Relaxed structures: Cs2Li2HfSe4

In Cs2Li2HfSe4, one Cs atom in 8 was replaced by Rb, Sr or Ba. All runs used one cell of 36 atoms, in which the atoms and the lattice relaxed.

Cs2Li2HfSe4 (C222), relaxed in PBEsol:
{"group": "C222", "cell": {"a": 6.29, "b": 13.991, "c": 6.273}, "sites": [["Cs", "4k", 0.25, 0.25, 0.2667], ["Hf", "2b", 0, 0.5, 0], ["Li", "2a", 0, 0, 0], ["Li", "2c", 0, 0.5, 0.5], ["Se", "8l", 0.2337, 0.4013, 0.7672]]}

Rb substituting for Cs in Cs2Li2HfSe4 (C222), 1 in 8, relaxed in r2SCAN:
36
Lattice="3.1555 -7.1166 6.3431 3.2012 7.1336 6.3393 -12.7142 -0.0409 0.0004" pbc="T T T"
Se -11.015 -1.409 1.47
Se -4.659 -1.387 1.468
Se -8.097 1.397 1.48
Se -1.7 1.366 1.459
Li -9.541 -0.026 3.176
Li -3.171 -0.012 3.171
Cs -4.776 -3.578 4.638
Cs 1.575 -3.562 4.638
Cs -7.954 3.548 4.644
Cs -1.56 3.54 4.64
Se -8.043 -1.424 4.88
Se -1.701 -1.398 4.881
Se -4.646 1.367 4.879
Se 1.703 1.373 4.878
Hf -9.524 -0.046 6.342
Li -6.352 -0.021 6.341
Hf -3.177 -0.018 6.348
Hf 0.024 7.116 6.333
Hf -6.396 -7.122 6.355
Li -3.21 -7.115 6.355
Li 0.009 -0.023 6.35
Se -4.662 -1.394 7.813
Se 1.742 -1.417 7.807
Se -8.059 1.349 7.806
Se -1.698 1.358 7.817
Rb -7.953 -3.582 7.95
Cs -4.755 3.552 8.031
Cs 1.603 3.562 8.04
Cs -1.597 -3.569 8.055
Li -3.197 -0.002 9.522
Li 3.19 -0.009 9.508
Se -1.712 -1.363 11.228
Se 4.652 -1.388 11.207
Se -4.675 1.393 11.234
Se 1.703 1.38 11.212
Li 6.35 0.014 12.678

Rb substituting for Cs in Cs2Li2HfSe4 (C222), 1 in 8, relaxed in PBEsol:
36
Lattice="3.1199 -6.9625 6.2668 3.1617 6.9782 6.2637 -12.5617 -0.037 -0.0008" pbc="T T T"
Se -10.895 -1.403 1.463
Se -4.616 -1.384 1.462
Se -7.985 1.395 1.471
Se -1.667 1.365 1.453
Li -9.424 -0.024 3.137
Li -3.133 -0.011 3.133
Cs -4.718 -3.499 4.588
Cs 1.558 -3.485 4.587
Cs -7.854 3.472 4.595
Cs -1.543 3.465 4.59
Se -7.935 -1.417 4.807
Se -1.667 -1.394 4.81
Se -4.602 1.367 4.807
Se 1.672 1.372 4.808
Hf -6.317 -6.967 6.277
Li -3.17 -6.959 6.279
Hf -9.41 -0.041 6.264
Li -6.275 -0.018 6.262
Hf -3.137 -0.016 6.271
Li 0.01 -0.021 6.274
Hf 0.021 6.962 6.259
Se -4.617 -1.39 7.73
Se 1.707 -1.412 7.725
Se -7.949 1.35 7.723
Se -1.663 1.358 7.734
Rb -7.859 -3.504 7.852
Cs -4.7 3.475 7.929
Cs 1.582 3.485 7.94
Cs -1.577 -3.49 7.954
Li -3.157 -0.001 9.406
Li 3.151 -0.006 9.395
Se -1.678 -1.361 11.081
Se 4.609 -1.385 11.062
Se -4.629 1.39 11.084
Se 1.671 1.379 11.066
Li 6.275 0.011 12.523

Sr substituting for Cs in Cs2Li2HfSe4 (C222), 1 in 8, spin-polarized, relaxed in r2SCAN:
36
Lattice="3.0507 -7.1039 6.3783 3.2565 7.1389 6.314 -12.6144 -0.1865 -0.0008" pbc="T T T"
Li -0.065 0.021 0.043
Hf -9.567 -0.089 0.058
Se -10.976 -1.517 1.531
Se -4.695 -1.438 1.476
Se -1.76 1.323 1.476
Se -8.261 1.536 1.49
Li -9.514 -0.085 3.211
Li -3.157 -0.08 3.186
Cs -4.653 -3.716 4.53
Cs 1.45 -3.569 4.628
Cs -1.397 3.427 4.59
Cs -7.914 3.443 4.685
Se -7.865 -1.54 4.866
Se -1.689 -1.506 4.924
Se -4.553 1.339 4.905
Se -7.987 -5.692 5.03
Se 1.623 1.297 4.986
Li -6.276 -0.018 6.286
Hf 0.062 7.054 6.311
Li -3.324 -7.126 6.399
Hf -9.364 -0.162 6.372
Hf -3.164 -0.118 6.381
Li 0.059 -0.192 6.462
Sr -7.689 -3.499 7.292
Se 2.13 -1.739 7.806
Se -4.741 -1.485 7.79
Se -7.943 1.271 7.836
Se -1.67 1.178 7.899
Cs -4.664 3.495 8.026
Cs 1.652 3.567 8.027
Cs -1.69 -3.645 8.141
Li 3.262 -0.087 9.518
Li -3.311 -0.065 9.572
Se 1.664 1.306 11.175
Se -1.76 -1.375 11.265
Se 4.652 -1.416 11.266

Sr substituting for Cs in Cs2Li2HfSe4 (C222), 1 in 8, spin-polarized, relaxed in PBEsol:
36
Lattice="3.0302 -6.9575 6.284 3.1936 6.9738 6.2201 -12.4333 -0.1474 -0.0077" pbc="T T T"
Li -0.053 0.014 0.013
Hf -9.417 -0.061 0.052
Se -10.832 -1.485 1.506
Se -4.629 -1.426 1.464
Se -1.698 1.334 1.45
Se -8.102 1.541 1.481
Li -3.091 -0.073 3.132
Li -9.351 -0.076 3.153
Cs -4.585 -3.628 4.477
Cs -1.399 3.354 4.544
Cs 1.45 -3.493 4.567
Cs -7.791 3.384 4.625
Se -7.75 -1.515 4.779
Se -1.652 -1.502 4.837
Se -4.499 1.346 4.808
Se 1.595 1.299 4.879
Se -7.847 -5.5 4.953
Li -6.189 -0.002 6.19
Hf 0.057 6.897 6.207
Li -3.245 -6.951 6.32
Hf -9.238 -0.134 6.265
Hf -3.127 -0.114 6.284
Li 0.051 -0.194 6.363
Sr -7.549 -3.388 7.257
Se 2.046 -1.706 7.701
Se -4.709 -1.484 7.682
Se -7.817 1.293 7.72
Se -1.637 1.181 7.792
Cs -4.599 3.428 7.886
Cs 1.617 3.485 7.904
Cs -1.645 -3.562 7.998
Li -3.292 -0.055 9.425
Li 3.201 -0.072 9.374
Se 1.64 1.308 10.998
Se -1.708 -1.361 11.071
Se 4.603 -1.432 11.052

Ba substituting for Cs in Cs2Li2HfSe4 (C222), 1 in 8, spin-polarized, relaxed in r2SCAN:
36
Lattice="3.1163 -7.0496 6.365 3.2229 7.0656 6.3282 -12.6521 -0.0959 -0.0146" pbc="T T T"
Se -1.666 1.357 1.424
Se -10.991 -1.416 1.479
Se -4.639 -1.377 1.46
Se -8.119 1.494 1.5
Li -9.481 -0.064 3.209
Li -3.123 -0.032 3.165
Cs -4.688 -3.613 4.544
Cs 1.473 -3.486 4.565
Cs -7.881 3.443 4.708
Cs -1.503 3.434 4.665
Se -7.937 -1.528 4.832
Se -1.69 -1.441 4.886
Se -4.61 1.317 4.882
Se 1.711 1.281 4.937
Hf -6.441 -7.012 6.42
Li -3.236 -7.018 6.399
Hf -9.393 -0.172 6.395
Li -6.321 -0.061 6.352
Hf -3.178 -0.09 6.363
Li 0.05 -0.12 6.408
Ba -7.905 -3.436 7.617
Se 1.805 -1.567 7.841
Se -4.706 -1.461 7.813
Se -7.99 1.339 7.814
Se -1.693 1.255 7.848
Cs -4.724 3.498 8.012
Cs 1.623 3.496 8
Cs -1.586 -3.545 8.114
Li 3.237 -0.055 9.502
Li -3.26 -0.021 9.555
Se 4.661 -1.424 11.186
Se 1.708 1.339 11.191
Se -1.73 -1.305 11.268
Se -4.689 1.454 11.266
Hf 3.19 -0.021 12.66
Li 6.324 0.02 12.669

Ba substituting for Cs in Cs2Li2HfSe4 (C222), 1 in 8, spin-polarized, relaxed in PBEsol:
36
Lattice="3.0732 -6.9216 6.2458 3.1505 6.9403 6.2265 -12.4371 -0.0696 -0.0066" pbc="T T T"
Hf -9.378 -0.002 0.048
Se -1.58 1.38 1.411
Se -10.816 -1.439 1.472
Se -4.56 -1.356 1.467
Se -8.001 1.515 1.495
Li -9.32 -0.06 3.133
Li -3.037 -0.006 3.119
Cs -4.607 -3.536 4.496
Cs 1.475 -3.445 4.506
Cs -7.742 3.416 4.622
Cs -1.524 3.429 4.613
Se -7.818 -1.514 4.81
Se -1.649 -1.439 4.8
Se -4.546 1.341 4.782
Se 1.637 1.338 4.782
Hf -9.288 -0.073 6.241
Li -6.222 -0.023 6.228
Li -3.163 -6.867 6.309
Hf -3.136 -0.075 6.262
Li 0.02 -0.098 6.283
Ba -7.754 -3.466 7.529
Se 1.798 -1.548 7.689
Se -4.671 -1.449 7.693
Se -1.652 1.273 7.734
Se -7.854 1.353 7.688
Cs -1.561 -3.478 7.947
Cs -4.642 3.44 7.89
Cs 1.58 3.464 7.877
Li 3.143 -0.027 9.334
Li -3.232 -0.009 9.395
Se 4.58 -1.412 10.961
Se -1.658 -1.31 11.044
Se 1.659 1.367 10.995
Se -4.614 1.479 11.089
Li -6.213 -0.071 12.428
Hf 3.144 0 12.447
